Relaxed structures from a DFT study of HfCp(NMe2)3 adsorbed on TiN(111), with a full layer of O in the places of the next N

They can include metastable forms and reference structures, such as a clean host or a free molecule. Learned potentials proposed many of the starting structures, and made any amorphous part.

A slab (C11H23HfN60O38Ti76), relaxed in vdW-DF2 with the first 76 atoms held:
209
Lattice="13.3432 0 0 -6.6716 11.5556 0 0 0 33.8184" pbc="T T F"
O 1.756 0.203 5.124
O 7.023 0.811 5.124
O 12.289 1.419 5.124
O 4.214 2.027 5.124
O 9.48 2.636 5.124
O 1.405 3.243 5.124
O 6.671 3.852 5.124
O -1.405 4.46 5.124
O 3.862 5.069 5.124
O 9.13 5.676 5.124
O 1.054 6.285 5.124
O 6.321 6.893 5.124
O -1.756 7.5 5.124
O 3.511 8.109 5.124
O -4.564 8.717 5.124
O 0.702 9.326 5.124
O 5.97 9.933 5.124
O -2.107 10.542 5.124
O 3.16 11.15 5.124
Ti 3.511 0.406 6.098
Ti 8.778 1.014 6.098
Ti 0.702 1.622 6.098
Ti 5.97 2.23 6.098
Ti 11.236 2.838 6.098
Ti 3.16 3.446 6.098
Ti 8.427 4.055 6.098
Ti 0.351 4.663 6.098
Ti 5.618 5.271 6.098
Ti -2.457 5.879 6.098
Ti 2.809 6.487 6.098
Ti 8.076 7.096 6.098
Ti 0 7.703 6.098
Ti 5.267 8.312 6.098
Ti -2.809 8.92 6.098
Ti 2.458 9.529 6.098
Ti -5.618 10.136 6.098
Ti -0.352 10.745 6.098
Ti 4.916 11.353 6.098
N 0 0 7.348
N 5.268 0.609 7.348
N 10.534 1.216 7.348
N 2.458 1.824 7.348
N 7.725 2.433 7.348
N -0.352 3.041 7.348
N 4.916 3.649 7.348
N 10.183 4.257 7.348
N 2.107 4.866 7.348
N 7.373 5.473 7.348
N -0.702 6.082 7.348
N 4.564 6.69 7.348
N -3.511 7.299 7.348
N 1.756 7.906 7.348
N 7.023 8.515 7.348
N -1.054 9.123 7.348
N 4.214 9.73 7.348
N -3.862 10.339 7.348
N 1.405 10.947 7.348
Ti 1.756 0.203 8.597
Ti 7.023 0.811 8.597
Ti 12.289 1.419 8.597
Ti 4.214 2.027 8.597
Ti 9.48 2.636 8.597
Ti 1.405 3.243 8.597
Ti 6.671 3.852 8.597
Ti -1.405 4.46 8.597
Ti 3.862 5.069 8.597
Ti 9.13 5.676 8.597
Ti 1.054 6.285 8.597
Ti 6.321 6.893 8.597
Ti -1.756 7.5 8.597
Ti 3.511 8.109 8.597
Ti -4.564 8.717 8.597
Ti 0.702 9.326 8.597
Ti 5.97 9.933 8.597
Ti -2.107 10.542 8.597
Ti 3.16 11.15 8.597
N 3.519 0.407 9.848
N 5.971 2.22 9.847
N 3.16 3.444 9.846
N 8.434 4.074 9.836
N 0.351 4.671 9.85
N -2.458 5.88 9.845
N 2.822 6.471 9.836
N 8.085 7.097 9.85
N -0.004 7.709 9.849
N -2.801 8.928 9.846
N 2.449 9.532 9.847
N -5.638 10.133 9.836
N -0.353 10.745 9.843
N 4.913 11.354 9.843
N 8.775 1.008 9.85
N 0.707 1.619 9.85
N 11.23 2.835 9.851
N 5.616 5.263 9.851
N 5.261 8.318 9.851
Ti -0.35 3.047 11.047
Ti 1.784 7.865 11.044
Ti -3.913 10.342 11.048
Ti 10.523 1.201 11.103
Ti 2.474 1.818 11.101
Ti 7.745 2.479 11.051
Ti 4.923 3.612 11.082
Ti 10.187 4.271 11.091
Ti 2.116 4.854 11.095
Ti 7.365 5.487 11.091
Ti -0.711 6.1 11.099
Ti 4.574 6.693 11.089
Ti -3.48 7.325 11.085
Ti 7.019 8.502 11.083
Ti 4.178 9.75 11.088
Ti 1.347 10.939 11.145
Ti 6.653 11.553 11.09
Ti 5.303 0.565 11.156
Ti -1.031 9.174 11.153
N 1.754 0.188 12.345
N 7.048 0.869 12.3
N 12.284 1.422 12.35
N 1.401 3.243 12.348
N 1.067 6.29 12.35
N -1.758 7.496 12.35
N 3.502 8.094 12.348
N -4.572 8.728 12.345
N 0.74 9.271 12.296
N -2.17 10.536 12.303
N 4.212 2.03 12.352
N 9.468 2.647 12.351
N 6.685 3.848 12.352
N -1.4 4.461 12.353
N 3.869 5.057 12.351
N 9.136 5.687 12.35
N 6.321 6.893 12.356
N 5.954 9.934 12.351
N 3.168 11.149 12.351
Ti 3.547 0.373 13.54
Ti 8.732 0.991 13.522
Ti 5.983 2.189 13.541
Ti 0.007 7.742 13.527
Ti -2.781 8.956 13.526
Ti 2.414 9.529 13.521
Ti 0.709 1.634 13.589
Ti 11.243 2.823 13.616
Ti 0.331 4.655 13.626
Ti 5.609 5.263 13.614
Ti 8.079 7.083 13.624
Ti 5.285 8.309 13.612
Ti 3.189 3.42 13.689
Ti 8.41 3.997 13.705
Ti -2.454 5.912 13.697
Ti 2.777 6.526 13.713
Ti -5.562 10.146 13.671
Ti 4.885 11.333 13.737
O 10.543 1.208 14.564
O 2.457 1.832 14.557
O 7.725 2.425 14.593
O -0.352 3.041 14.566
O 4.909 3.647 14.571
O 10.178 4.267 14.564
O 2.116 4.866 14.564
O 7.384 5.465 14.565
O -0.71 6.08 14.566
O 4.548 6.687 14.566
O -3.511 7.298 14.566
O 1.752 7.907 14.59
O 7.033 8.526 14.568
O 4.214 9.734 14.57
O -3.862 10.336 14.591
O 6.66 11.545 14.565
O 5.263 0.61 14.746
O -1.055 9.117 14.73
O 1.393 10.941 14.694
Ti -0.352 10.738 15.262
H 1.734 0.718 16.587
H 3.818 2.009 16.832
H -1.691 7.703 16.821
H -4.152 8.742 16.796
H 8.267 0.518 17.145
H 1.866 9.789 17.113
H 6.695 1.314 17.279
H 0.529 8.643 17.297
N -0.067 10.714 17.347
H -5.172 10.774 17.489
C 1.871 0.238 17.557
C 7.296 0.48 17.644
C 0.923 9.601 17.634
C -2.244 8.025 17.689
C -3.559 8.56 17.678
N 3.298 0.26 17.948
C 3.816 1.655 17.866
H 1.27 0.786 18.294
H 4.838 1.725 18.252
H 3.194 2.331 18.466
Hf -2.012 10.451 18.613
H 7.444 0.597 18.722
H 1.136 9.544 18.707
C -1.813 7.942 19.048
C -3.939 8.823 19.026
H -0.865 7.551 19.389
H -4.883 9.231 19.351
C -2.863 8.429 19.877
N -1.338 11.255 20.402
H 4.039 1.375 20.554
H 0.016 9.642 20.727
H -2.852 8.484 20.955
C 4.81 0.868 21.131
C -0.357 10.534 21.235
H 5.61 1.59 21.349
H 0.509 11.17 21.465
H 4.37 0.566 22.093
H -0.798 10.216 22.192
